Relaxed point defects in SrGeO3 (P-1)

Each is one defect in a periodic cell, named by the atoms that it adds and removes. Nearby atoms may have rearranged, and its site needn't be the most stable one. Unless it was free, the lattice is the bulk crystal's, which may come from another functional.

O in place of one Ge atom (Ge23O73Sr24, charge -3, atomic moments summing to 0.8 μB), loosely relaxed in r2SCAN:
120
Lattice="-6.5806 9.7283 0.0039 -2.0756 -6.5756 10.7198 8.6726 3.1666 10.7234" pbc="T T T"
O -1.566 2.702 1.332
Ge -5.927 8.159 1.96
O -4.25 4.137 2.432
Ge -3.125 5.557 2.691
Ge -1.671 2.887 3.069
O -1.746 4.635 3.469
Sr -3.323 9.295 3.586
O -5.815 8.633 3.762
O -3.103 2.093 3.87
O -0.322 2.123 3.858
O -3.353 6.787 3.89
Sr -1.137 -0.013 4.985
O -4.929 4.058 5.203
Sr -5.52 6.531 5.192
Sr -1.02 6.378 5.318
O -1.526 8.966 5.336
Sr 1.234 3.045 5.531
O -1.081 -2.148 6.253
O 0.921 7.605 6.391
Ge -4.067 0.182 6.619
O 0.431 0.94 6.733
O -0.635 4.197 6.656
O 3.231 1.001 6.811
Ge -1.788 9.805 6.85
O -2.957 6 6.878
Sr -3.344 3.505 7.037
O -2.656 1.09 7.186
O -4.626 8.187 7.159
O -0.482 10.909 7.2
Ge 1.777 0.205 7.558
O 2.289 5.587 7.75
Ge -0.957 -2.517 7.935
O -6.303 5.862 7.91
Ge -3.278 7.276 7.995
Ge 1.504 7.273 8.009
O -2.048 8.625 8.18
Ge -0.489 4.569 8.368
O -2.473 -3.344 8.572
O -0.118 6.255 8.771
Sr -0.911 1.272 8.912
O -4.927 3.538 9.019
O -0.752 -1.291 9.142
O 3.814 3.486 9.114
O 0.898 3.594 9.105
O -1.857 3.782 9.152
Ge 2.427 4.554 9.199
Sr 1.237 10.912 9.249
O 1.662 0.402 9.292
O 6.762 3.877 9.32
Ge -6.156 4.745 9.311
O 1.262 8.398 9.338
O -7.796 4.022 9.496
O -3.49 6.878 9.668
Sr -3.207 -1.722 10.488
Sr -5.526 1.516 10.479
Sr -1.016 7.95 10.527
O -2.525 0.731 10.633
Sr 3.406 1.518 10.608
O 5.92 0.777 10.713
O 2.611 5.507 10.659
Sr 1.142 -1.674 10.821
O -5.826 5.577 10.815
Sr -3.356 4.701 10.869
Sr 5.19 4.843 10.96
O 2.892 10.539 10.992
Sr 3.082 8.08 11.068
O 3.541 -0.653 11.731
O -4.997 -0.508 11.765
O -1.247 -2.131 12.142
O -1.595 5.864 12.096
Ge -2.484 1.579 12.153
Ge 6.187 1.601 12.246
O 1.836 2.589 12.225
O -6.683 2.743 12.234
Sr -1.136 -4.764 12.349
O -3.843 2.656 12.283
Sr 0.888 5.043 12.315
O 0.778 7.589 12.298
O 7.724 2.496 12.372
O -0.983 2.594 12.388
O 4.857 2.729 12.435
O 0.339 0.057 12.631
Ge 0.512 1.797 13.04
O 2.046 -2.294 13.264
O 2.542 9.524 13.293
Ge 3.346 -1.012 13.414
Ge -1.051 -0.917 13.362
O -2.314 0.404 13.517
O 6.264 0.364 13.564
Ge 0.947 8.764 13.579
Ge -1.713 6.023 13.836
O 2.662 5.249 13.986
O 0.529 -4.568 14.272
O 4.649 -1.973 14.264
Sr 3.319 2.824 14.426
O -3.195 5.23 14.518
Ge 4.013 6.194 14.543
Ge 1.867 -3.505 14.581
O 3.083 0.265 14.555
O -0.375 5.233 14.629
O 0.67 2.049 14.765
O -0.795 -1.32 15.028
O 0.963 8.293 15.248
Sr -1.161 3.203 15.949
O 5.114 2.242 16.049
O 1.687 -2.674 16.109
Sr 5.437 -0.209 16.118
Sr 1.15 -0.105 16.16
Sr 1.368 6.102 16.257
O 3.43 4.417 16.59
O -0.629 7.301 17.54
O 3.384 -0.363 17.641
O 0.406 4.19 17.713
Sr 3.312 -2.955 17.921
O 1.261 1.381 18.353
O 1.19 4.956 18.511
Ge 2.916 0.886 18.802
O 3.985 2.384 18.775
Ge 6.051 -1.981 19.224
O 3.08 0.451 20.495

Sr in place of one O atom (Ge24O71Sr25, charge +2), loosely relaxed in r2SCAN:
120
Lattice="-6.5806 9.7283 0.0039 -2.0756 -6.5756 10.7198 8.6726 3.1666 10.7234" pbc="T T T"
O -1.421 2.61 1.385
O -4.902 9.302 1.474
Ge -6.093 8.374 2.383
Ge -3.24 5.566 2.646
Ge -1.603 2.923 3.116
O -1.838 4.673 3.405
Sr -3.305 9.263 3.665
O -3.077 2.119 3.801
O -3.522 6.785 3.849
O -0.238 2.275 3.991
O 0.676 -1.066 4.08
Sr -1.204 0.155 5.209
O -4.872 3.942 5.319
Sr -1.242 6.463 5.279
Sr -5.453 6.503 5.448
O -1.708 8.971 5.438
Sr 1.329 3.014 5.884
O -1.24 -2.092 6.342
O 0.844 7.554 6.328
O -0.629 4.343 6.579
Ge -3.895 0.09 6.922
O 0.394 1.004 6.887
O -3.1 6.045 6.905
Ge -1.883 9.788 6.97
O 3.221 1.105 7.142
Sr -3.256 3.559 7.099
O -2.553 1.167 7.208
O -4.649 8.271 7.247
O -0.536 10.864 7.219
Ge 1.725 0.25 7.718
O -6.2 6.05 7.893
O 2.43 5.971 7.896
Ge -1.013 -2.477 8.008
Ge 1.067 7.196 8.012
Ge -3.372 7.276 8.094
O -4.049 -1.097 8.267
Ge -0.43 4.512 8.308
O -2.07 8.559 8.28
O -7.557 3.72 8.621
O -2.344 -3.55 8.702
O 1.125 3.678 8.771
O -0.25 6.213 8.831
Sr 1.103 10.846 8.975
Sr -0.934 1.243 9.131
O -4.743 3.702 9.115
Ge -6.12 4.757 9.117
O -0.881 -1.282 9.249
O -1.702 3.692 9.167
O 3.935 3.68 9.187
Ge 2.539 4.735 9.196
O 1.245 8.438 9.202
O 1.526 0.419 9.444
O -3.657 6.804 9.742
O 5.185 6.925 9.79
Sr -5.25 1.611 10.565
Sr 3.323 1.587 10.564
Sr -1.114 7.989 10.649
O 0.12 -4.299 10.698
Sr -3.1 -1.645 10.673
O 5.935 0.784 10.677
O 2.598 5.575 10.728
O -2.705 0.884 10.756
Sr 3.169 8.119 10.818
Sr -2.099 -5.584 10.946
Sr 1.05 -1.581 10.86
Sr -3.142 4.657 10.875
Sr 5.057 4.919 11.143
O 3.426 -0.623 11.745
O -5.137 -0.521 11.72
Ge 6.094 1.568 12.227
O 1.818 2.708 12.2
O -1.603 5.925 12.178
O 0.852 7.643 12.212
O -1.226 -1.873 12.289
Ge -2.494 1.659 12.319
O 7.632 2.515 12.386
O -1.005 2.7 12.392
O 4.799 2.717 12.413
O -3.857 2.776 12.447
Sr 0.926 5.116 12.42
O 0.353 0.176 12.621
O 2.456 9.801 12.714
Sr -0.569 -4.013 12.976
Ge 0.503 1.895 13.028
O 4.252 7.347 13.147
O 1.99 -2.384 13.386
Ge 3.247 -1.006 13.421
Ge 1.055 8.842 13.441
O 6.322 0.393 13.556
Ge -0.898 -0.801 13.694
O -2.292 0.537 13.69
Ge -1.652 6.13 13.915
O 4.658 -1.857 14.205
O 2.703 5.166 14.23
Sr 3.259 2.755 14.363
O 3.057 0.267 14.584
O -0.286 5.34 14.636
Ge 4.035 6.237 14.552
O 0.752 -4.645 14.757
O 0.686 2.142 14.76
Ge 2.004 -3.433 14.867
O -3.026 5.402 14.867
O 1.276 8.436 15.104
Sr 5.438 -0.111 15.949
Sr -1.232 3.282 15.886
O 4.946 2.441 16.11
Sr 1.215 0.085 16.247
O 1.6 -2.453 16.257
Sr 1.315 6.185 16.26
O -0.767 7.363 17.136
O 0.432 4.141 17.527
O 3.606 -0.494 17.679
O 3.268 4.27 17.741
Sr 3.289 -3.003 17.921
O 2.015 1.722 18.04
Ge 1.78 3.469 18.402
Ge 6.129 -2.048 18.79
Ge 3.354 0.763 18.846
O 4.989 -2.856 19.889
O 1.56 3.685 20.129

Sr in place of one O atom (Ge24O71Sr25, charge +4), loosely relaxed in r2SCAN:
120
Lattice="-6.5806 9.7283 0.0039 -2.0756 -6.5756 10.7198 8.6726 3.1666 10.7234" pbc="T T T"
O -1.76 2.697 1.244
O -4.803 9.215 1.626
Ge -6.133 8.366 2.386
Ge -3.247 5.614 2.725
Ge -1.978 2.785 2.971
O -1.903 4.556 3.458
O -0.571 2.047 3.702
Sr -3.453 9.493 3.746
O -3.422 2.087 3.758
O -3.449 6.862 3.916
O 0.626 -1.155 4.106
Sr 0.661 3.981 4.172
Sr -1.139 0.123 5.24
O -1.487 9.003 5.178
O -5.058 3.96 5.344
Sr -1.295 6.56 5.289
Sr -5.566 6.445 5.455
O 0.918 7.455 6.207
O -1.198 -2.087 6.508
O -0.143 4.291 6.475
O 3.243 0.796 6.743
Ge -1.713 9.731 6.757
Ge -3.829 0.021 6.908
O 0.522 0.9 6.878
Sr 2.019 2.93 6.894
O -2.861 5.773 6.959
Sr -3.519 3.349 7.113
O -0.469 10.886 7.114
O -4.524 7.988 7.187
O -2.491 1.079 7.283
Ge 1.826 -0.028 7.58
O 2.385 5.912 7.906
Ge 1.049 7.171 7.92
O -6.31 5.886 8.006
Ge -3.128 7.127 8.005
O -1.868 8.45 8.003
Ge -1.009 -2.525 8.171
O -4.052 -1.2 8.203
Ge -0.499 4.513 8.196
O -0.339 6.225 8.67
O 3.689 3.541 8.811
O -2.372 -3.489 8.935
O -1.788 3.621 8.956
Sr 1.169 10.944 9.018
Sr -0.777 1.188 9.051
O -4.849 3.533 9.131
O 0.95 3.75 9.05
O 1.236 8.42 9.103
O 1.784 0.288 9.291
Ge -6.131 4.702 9.336
Ge 2.468 4.744 9.268
O -0.765 -1.315 9.409
O -7.699 3.779 9.363
O -3.33 6.841 9.693
Sr -3.42 -1.88 10.553
O 5.986 0.821 10.633
Sr 3.396 1.55 10.584
Sr -1.061 8.015 10.559
Sr -5.503 1.63 10.67
Sr 1.385 -1.772 10.803
Sr -3.227 4.679 10.783
Sr 5.24 4.665 10.757
O 2.717 5.482 10.809
Sr 3.127 8.045 10.8
O -5.859 5.503 10.869
O -2.179 0.611 11.192
O 3.577 -0.611 11.74
O -5.015 -0.487 11.804
Sr -1.338 -4.82 12.11
O 1.838 2.745 12.141
O -1.685 5.942 12.129
Ge 6.172 1.636 12.17
O 0.846 7.63 12.153
O 0.411 0.236 12.312
O 4.838 2.749 12.327
O -1.371 -2.126 12.408
Ge -1.234 -0.427 12.366
O 7.68 2.618 12.374
O -3.901 2.721 12.412
Sr 0.824 5.15 12.396
Ge -2.472 1.811 12.587
O -0.985 2.791 12.634
O 2.408 9.812 12.639
Ge 0.601 1.916 13.015
O 4.13 7.521 13.222
O 1.906 -2.049 13.321
Ge 3.354 -0.906 13.433
Ge 1.012 8.86 13.364
O 6.285 0.406 13.477
O -2.08 0.442 13.757
Ge -1.876 6.066 13.86
O 0.264 -4.335 14.222
O 2.451 5.26 14.221
O 4.547 -1.938 14.345
Sr 3.411 2.909 14.305
Ge 1.687 -3.356 14.518
O 3.176 0.416 14.53
O -3.421 5.347 14.532
Ge 3.783 6.333 14.525
O 0.792 2.022 14.733
O -0.548 5.304 14.677
O 1.184 8.473 15.041
Sr -1.043 3.205 15.898
Sr 5.546 -0.093 15.985
O 1.394 -2.506 16.051
O 5.043 2.433 16.075
Sr 1.348 0.073 16.194
Sr 1.128 6.26 16.209
O 3.517 -0.492 17.53
O 0.503 4.221 17.532
O -0.547 7.507 17.475
Sr 3.518 -2.956 17.643
O 3.364 4.241 17.746
O 1.997 1.743 17.93
Ge 1.835 3.48 18.368
Ge 3.285 0.738 18.73
Ge 6.136 -2.051 19.205
O 4.749 -2.879 19.871
O 1.593 3.579 20.097
O 3.035 0.313 20.392

Sr in place of one O atom (Ge24O71Sr25, charge -2), loosely relaxed in r2SCAN:
120
Lattice="-6.5806 9.7283 0.0039 -2.0756 -6.5756 10.7198 8.6726 3.1666 10.7234" pbc="T T T"
O -3.071 6.083 1.063
O -1.666 2.739 1.356
O -4.794 9.172 1.494
Ge -6.082 8.433 2.4
O -4.436 4.309 2.561
Ge -3.172 5.627 2.736
Ge -1.691 2.907 3.093
O -1.815 4.67 3.466
Sr -3.288 9.351 3.612
O -3.125 2.165 3.911
O -0.327 2.163 3.866
O -3.443 6.837 3.937
O 0.721 -1.1 4.114
Sr -1.187 0.153 5.225
Sr -1.122 6.387 5.256
O -1.612 9.011 5.334
O -4.929 3.943 5.358
Sr -5.47 6.503 5.521
Sr 1.277 3.129 5.58
O -1.169 -2.106 6.408
O 1.18 7.505 6.437
O 3.191 1.096 6.728
O -0.691 4.298 6.677
O 0.425 1.107 6.819
Ge -3.911 0.068 6.902
O -3.04 6.176 6.948
Ge -1.848 9.8 6.901
O 1.81 -1.428 7.228
O -2.564 1.169 7.184
Sr -3.344 3.559 7.172
O -0.558 10.962 7.163
O 2.641 4.94 7.446
Ge 1.782 0.339 7.615
Ge -0.074 7.869 7.721
Ge -0.963 -2.458 8.1
O -4.006 -1.224 8.137
O -6.175 6.042 8.052
Ge -3.424 7.421 8.102
Ge -0.537 4.586 8.403
Sr 2.628 7.188 8.384
O -2.509 9.006 8.425
O -0.13 6.254 8.859
Sr -0.877 1.344 9.036
Sr 1.272 11.112 9.04
O -2.183 -3.411 9.051
O -4.901 3.639 9.076
O 0.807 3.562 9.135
Ge 2.439 4.315 9.086
O 0.863 8.65 9.063
O -0.775 -1.144 9.217
O -1.899 3.823 9.206
O 1.58 0.521 9.348
O 3.828 3.27 9.329
Ge -6.251 4.745 9.31
O -7.804 3.871 9.356
O -3.525 6.944 9.763
Sr -5.431 1.58 10.372
O 2.574 5.555 10.368
Sr -3.244 -1.685 10.507
O -2.745 0.826 10.572
Sr 3.401 1.383 10.671
Sr -1.04 8.034 10.665
Sr 1.066 -1.675 10.827
O 6.075 0.882 10.754
Sr 5.306 4.73 10.796
O -5.907 5.546 10.848
Sr -3.404 4.79 10.909
Sr 3.407 8.199 11.069
O 3.677 -0.622 11.86
O -1.476 5.893 12.022
O -1.305 -2.123 12.127
Ge -2.583 1.621 12.113
Sr -1.228 -4.678 12.237
O 1.794 2.601 12.209
Sr 1.002 5.098 12.237
O 0.977 7.631 12.176
Ge 6.169 1.676 12.296
O -1.046 2.577 12.271
O -3.923 2.709 12.314
O 4.798 2.739 12.484
O 0.275 0.065 12.621
O 7.641 2.689 12.604
O 2.415 9.874 12.667
Ge 0.435 1.824 12.983
O 2.083 -2.303 13.165
Ge -1.138 -0.889 13.321
O -2.431 0.404 13.442
Ge 1.071 8.867 13.395
Ge 3.39 -1.068 13.498
O 6.313 0.375 13.551
Ge -1.68 5.969 13.756
O 2.709 5.169 14.139
O 0.489 -4.577 14.163
O -3.209 5.148 14.28
O -1.868 7.682 14.285
Ge 1.872 -3.564 14.428
Sr 3.25 2.701 14.409
O -0.334 5.209 14.551
Ge 4.001 6.254 14.584
O 3.124 0.181 14.672
O 0.607 2.023 14.71
O -0.921 -1.298 14.989
O 1.32 8.447 15.045
O 1.766 -2.677 15.916
Sr 1.029 -0.194 15.989
Sr 5.667 -0.238 16.048
Sr -1.114 3.29 15.99
O 5.006 2.435 16.067
Sr 1.332 6.156 16.236
O 0.043 7.628 17.477
O 0.4 4.393 17.573
O 3.28 4.27 17.73
Sr 3.017 -3.055 17.969
O 4.461 -0.956 18.147
Ge 1.691 3.227 18.111
Ge 3.42 0.505 18.543
Ge 5.968 -1.851 19.076
O 4.784 -2.886 19.906
O 1.528 3.371 19.992
O 3.013 0.341 20.339

Sr in place of one O atom (Ge24O71Sr25, charge +3, atomic moments summing to 0.7 μB), loosely relaxed in r2SCAN:
120
Lattice="-6.5806 9.7283 0.0039 -2.0756 -6.5756 10.7198 8.6726 3.1666 10.7234" pbc="T T T"
O -1.406 2.608 1.396
O -4.912 9.34 1.495
Ge -6.099 8.388 2.392
Ge -3.24 5.576 2.649
Ge -1.595 2.935 3.127
O -1.804 4.698 3.376
Sr -3.32 9.259 3.71
O -3.072 2.138 3.807
O -3.512 6.786 3.863
O -0.23 2.302 4.013
O 0.678 -1.051 4.089
Sr -1.209 0.156 5.22
O -4.877 3.946 5.323
Sr -1.29 6.453 5.323
O -1.698 8.96 5.446
Sr -5.467 6.498 5.453
Sr 1.339 2.961 5.934
O 0.862 7.503 6.289
O -1.241 -2.086 6.36
O -0.614 4.334 6.567
Ge -3.895 0.089 6.93
O 0.384 0.97 6.909
O -3.109 6.02 6.918
Ge -1.884 9.787 6.971
O 3.21 1.092 7.141
Sr -3.278 3.536 7.113
O -2.55 1.16 7.219
O -4.642 8.253 7.249
O -0.543 10.868 7.214
Ge 1.724 0.226 7.731
O 2.442 5.96 7.889
O -6.198 6.054 7.904
Ge -1.018 -2.481 8.024
Ge 1.071 7.177 7.986
Ge -3.362 7.264 8.092
O -4.04 -1.102 8.272
Ge -0.429 4.497 8.3
O -2.066 8.551 8.276
O -7.561 3.715 8.605
O -2.356 -3.561 8.696
O 1.128 3.668 8.769
O -0.253 6.204 8.806
Sr 1.095 10.844 8.97
Sr -0.935 1.215 9.129
O -4.751 3.698 9.136
Ge -6.13 4.751 9.117
O -1.698 3.674 9.162
O 3.938 3.676 9.184
Ge 2.541 4.728 9.192
O 1.245 8.432 9.164
O -0.891 -1.31 9.292
O 1.532 0.39 9.456
O -3.635 6.796 9.742
Sr 3.339 1.581 10.55
Sr -3.161 -1.682 10.645
Sr -5.284 1.627 10.586
Sr -1.098 7.989 10.638
O 0.104 -4.293 10.692
O 5.939 0.783 10.675
O 2.604 5.582 10.717
Sr 1.104 -1.637 10.83
O -2.676 0.853 10.807
Sr 3.161 8.124 10.807
Sr -2.13 -5.595 10.91
Sr -3.128 4.67 10.86
Sr 5.045 4.917 11.154
O 3.426 -0.629 11.731
O -5.133 -0.505 11.725
Ge 6.096 1.568 12.223
O 1.822 2.728 12.19
O -1.6 5.934 12.178
O 0.872 7.665 12.196
O -1.228 -1.953 12.325
Ge -2.504 1.71 12.316
O 7.628 2.524 12.392
O -1.01 2.722 12.415
O 4.8 2.717 12.404
Sr 0.94 5.163 12.417
O -3.87 2.791 12.475
O 0.351 0.211 12.59
O 2.468 9.816 12.721
Sr -0.58 -4.158 12.982
Ge 0.515 1.951 13.034
O 4.261 7.356 13.149
O 1.968 -2.347 13.39
Ge 3.266 -1 13.412
Ge 1.062 8.854 13.437
Ge -0.96 -0.681 13.48
O 6.323 0.397 13.553
O -2.282 0.561 13.711
Ge -1.656 6.126 13.917
O 4.661 -1.857 14.206
O 2.709 5.171 14.222
Sr 3.289 2.767 14.355
O 3.062 0.283 14.56
O -0.294 5.322 14.633
Ge 4.035 6.248 14.554
O 0.752 -4.638 14.772
O 0.678 2.112 14.765
Ge 1.992 -3.412 14.859
O -3.041 5.421 14.868
O 1.271 8.439 15.098
Sr 5.45 -0.108 15.946
Sr -1.229 3.282 15.908
O 4.943 2.443 16.117
O 1.562 -2.425 16.239
Sr 1.309 6.184 16.25
Sr 1.294 0.109 16.288
O -0.775 7.366 17.114
O 0.438 4.142 17.529
O 3.585 -0.481 17.668
O 3.276 4.277 17.761
Sr 3.279 -3.001 17.906
O 2.017 1.734 18.074
Ge 1.783 3.484 18.418
Ge 6.125 -2.057 18.768
Ge 3.359 0.764 18.854
O 4.975 -2.864 19.857
O 1.55 3.702 20.142
O 3.144 0.354 20.524

Sr in place of one O atom (Ge24O71Sr25, charge -1, atomic moments summing to 0.8 μB), loosely relaxed in r2SCAN:
120
Lattice="-6.5806 9.7283 0.0039 -2.0756 -6.5756 10.7198 8.6726 3.1666 10.7234" pbc="T T T"
O -3.051 6.07 1.079
O -1.678 2.747 1.351
O -4.786 9.169 1.479
Ge -6.067 8.444 2.41
O -4.439 4.317 2.594
Ge -3.157 5.62 2.755
Ge -1.705 2.896 3.092
O -1.809 4.657 3.483
Sr -3.27 9.354 3.611
O -3.14 2.157 3.915
O -0.337 2.156 3.861
O -3.42 6.844 3.943
O 0.756 -1.066 4.119
Sr -1.182 0.143 5.197
Sr -1.123 6.389 5.258
O -4.951 3.927 5.391
O -1.606 9.007 5.356
Sr -5.457 6.513 5.493
Sr 1.271 3.108 5.573
O -1.193 -2.111 6.375
O 1.249 7.543 6.472
O 3.143 1.104 6.689
O -0.678 4.321 6.688
O 0.393 1.086 6.815
Ge -3.888 0.094 6.893
O -3.048 6.186 6.928
Ge -1.883 9.863 6.874
O -0.559 10.977 7.138
O 1.801 -1.438 7.236
O -2.576 1.218 7.164
Sr -3.29 3.628 7.162
O 2.718 4.964 7.46
Ge 1.757 0.331 7.605
Ge -0.072 7.828 7.716
O -6.239 5.976 7.958
Ge -0.967 -2.465 8.059
Ge -3.397 7.441 8.081
O -4.011 -1.1 8.23
Ge -0.482 4.573 8.415
O -2.485 9.029 8.388
Sr 2.554 7.128 8.502
O 0.001 6.213 8.904
O -2.246 -3.408 8.953
Sr -0.873 1.34 9.029
Sr 1.216 11.132 8.999
O 0.86 3.491 9.058
O -4.898 3.615 9.053
Ge 2.491 4.246 9.063
O 0.83 8.679 9.051
O -0.785 -1.182 9.211
O -7.814 3.839 9.188
O -1.856 3.838 9.227
O 1.578 0.503 9.341
O 3.886 3.209 9.267
Ge -6.255 4.716 9.252
O -3.509 6.958 9.74
Sr -5.356 1.586 10.432
O 2.622 5.442 10.393
Sr -3.182 -1.68 10.556
O -2.693 0.833 10.611
Sr 3.408 1.374 10.663
Sr -1.026 8.038 10.673
Sr 1.074 -1.671 10.82
O 6.103 0.889 10.754
Sr 5.246 4.747 10.82
O -5.957 5.544 10.779
Sr -3.399 4.81 10.895
Sr 3.401 8.253 11.13
O 3.687 -0.621 11.857
O -1.476 5.89 12.028
O -1.282 -2.122 12.146
Ge -2.54 1.644 12.147
O 1.816 2.589 12.216
Sr 1.001 5.087 12.248
O 0.998 7.642 12.185
Sr -1.216 -4.67 12.269
Ge 6.186 1.682 12.296
O -3.894 2.724 12.315
O -1.016 2.603 12.359
O 4.814 2.745 12.476
O 0.292 0.062 12.645
O 7.655 2.696 12.619
O 2.427 9.874 12.733
Ge 0.473 1.816 13.017
O 2.099 -2.324 13.141
Ge -1.126 -0.885 13.341
Ge 1.063 8.864 13.425
Ge 3.391 -1.075 13.49
O -2.416 0.411 13.465
O 6.314 0.381 13.555
Ge -1.68 5.962 13.764
O 0.493 -4.584 14.141
O 2.69 5.173 14.164
O -3.206 5.14 14.298
O -1.867 7.678 14.279
Ge 1.874 -3.57 14.417
Sr 3.272 2.709 14.397
O -0.334 5.202 14.562
Ge 3.985 6.252 14.61
O 3.129 0.168 14.678
O 0.664 2.017 14.743
O -0.926 -1.301 15.008
O 1.288 8.431 15.077
O 1.744 -2.68 15.9
Sr -1.14 3.25 15.94
Sr 1.016 -0.219 15.997
Sr 5.603 -0.233 16.018
O 4.998 2.396 16.1
Sr 1.286 6.157 16.263
O -0.352 7.442 17.392
O 0.439 4.224 17.536
O 3.235 4.197 17.649
Sr 3.077 -2.994 17.906
O 4.28 -0.761 18.087
Ge 1.744 3.206 18.215
Ge 3.401 0.708 18.639
Ge 5.938 -1.868 19.057
O 4.723 -2.806 19.913
O 1.549 3.408 20.025
O 2.936 0.415 20.363

Ge in place of one O atom (Ge25O71Sr24, charge +2), loosely relaxed in r2SCAN:
120
Lattice="-6.5806 9.7283 0.0039 -2.0756 -6.5756 10.7198 8.6726 3.1666 10.7234" pbc="T T T"
O -3.084 6.003 1.02
O -1.663 2.783 1.181
O -4.76 9.158 1.521
Ge -6.073 8.354 2.349
Ge -3.307 5.602 2.687
Ge -1.88 2.89 2.902
O -0.422 2.058 3.531
O -1.981 4.581 3.47
Sr -3.31 9.391 3.618
O -3.272 2.072 3.68
Ge 0.912 3.37 3.884
O -3.499 6.85 3.873
O 0.649 -1.116 4.064
Sr -1.125 0.149 5.232
Sr -1.208 6.396 5.245
O -4.961 3.909 5.349
O -1.597 8.952 5.319
Sr -5.479 6.472 5.461
O 0.879 7.497 6.276
O -1.213 -2.059 6.442
Sr 1.776 3.165 6.723
O -0.479 4.307 6.699
Ge -1.786 9.78 6.844
Ge -3.837 0.073 6.873
O 0.479 1.026 6.883
O 3.235 0.987 6.908
O -3.009 5.973 6.897
Sr -3.324 3.493 7.118
O -0.466 10.882 7.124
O -2.497 1.141 7.213
O -4.614 8.154 7.229
Ge 1.781 0.144 7.639
O -6.332 5.902 7.912
O 2.333 5.871 7.887
Ge -3.24 7.249 8.044
Ge 1.05 7.193 7.976
Ge -1.02 -2.503 8.102
O -4.029 -1.136 8.195
O -1.988 8.58 8.167
Ge -0.553 4.569 8.423
O -0.316 6.297 8.822
O -2.388 -3.455 8.884
O 3.736 3.589 8.871
Sr 1.205 10.954 8.999
O -4.811 3.595 9.062
O 0.957 3.777 9.129
O 1.304 8.451 9.134
Sr -0.873 1.226 9.166
O -1.843 3.715 9.206
O -7.682 3.809 9.289
Ge -6.106 4.736 9.25
Ge 2.486 4.752 9.292
O -0.794 -1.319 9.354
O 1.671 0.371 9.364
O -3.453 6.868 9.715
Sr 3.425 1.562 10.514
Sr -3.187 -1.64 10.636
O 6.019 0.819 10.623
Sr -5.279 1.576 10.562
Sr -1.072 8.024 10.597
O -2.705 0.835 10.71
Sr 5.26 4.743 10.794
O 2.74 5.532 10.814
O -5.946 5.554 10.791
Sr 3.208 8.09 10.808
Sr 1.229 -1.681 10.852
Sr -3.321 4.699 10.925
Sr -1.413 -4.952 11.847
O 3.576 -0.563 11.757
O 1.844 2.668 12.099
O -1.609 5.95 12.086
Ge 6.198 1.633 12.16
O 0.851 7.612 12.19
O 0.156 0.174 12.278
Ge -2.499 1.616 12.27
O 7.722 2.6 12.334
O 4.862 2.746 12.321
O -3.861 2.709 12.429
O -1.025 2.689 12.373
Sr 0.873 5.106 12.391
O 2.431 9.792 12.651
O -1.25 -2.314 12.929
Ge 0.511 1.849 12.868
O 4.094 7.465 13.229
O 1.953 -2.08 13.314
Ge 3.377 -0.92 13.438
Ge 1.044 8.846 13.388
O 6.318 0.408 13.477
O -2.321 0.412 13.587
Ge -0.74 -0.644 13.733
Ge -1.812 6.048 13.813
O 0.352 -4.377 14.114
O 2.542 5.187 14.243
O 4.59 -1.963 14.31
Sr 3.349 2.81 14.27
O -3.377 5.28 14.383
Ge 1.779 -3.373 14.53
Ge 3.882 6.26 14.541
O 3.198 0.354 14.592
O 0.707 1.989 14.61
O -0.502 5.276 14.65
O 1.224 8.469 15.068
Sr -1.134 3.154 15.837
Sr 5.54 -0.108 15.982
O 1.632 -2.624 16.104
O 5.036 2.451 16.051
Sr 1.287 0.031 16.183
Sr 1.187 6.223 16.212
O 0.477 4.158 17.478
O -0.553 7.461 17.454
O 3.572 -0.498 17.566
O 3.323 4.241 17.673
Sr 3.469 -2.977 17.754
O 2.022 1.712 17.919
Ge 1.824 3.452 18.328
Ge 3.348 0.759 18.743
Ge 6.13 -2.022 19.173
O 4.791 -2.847 19.938
O 1.623 3.621 20.056
O 3.07 0.346 20.397
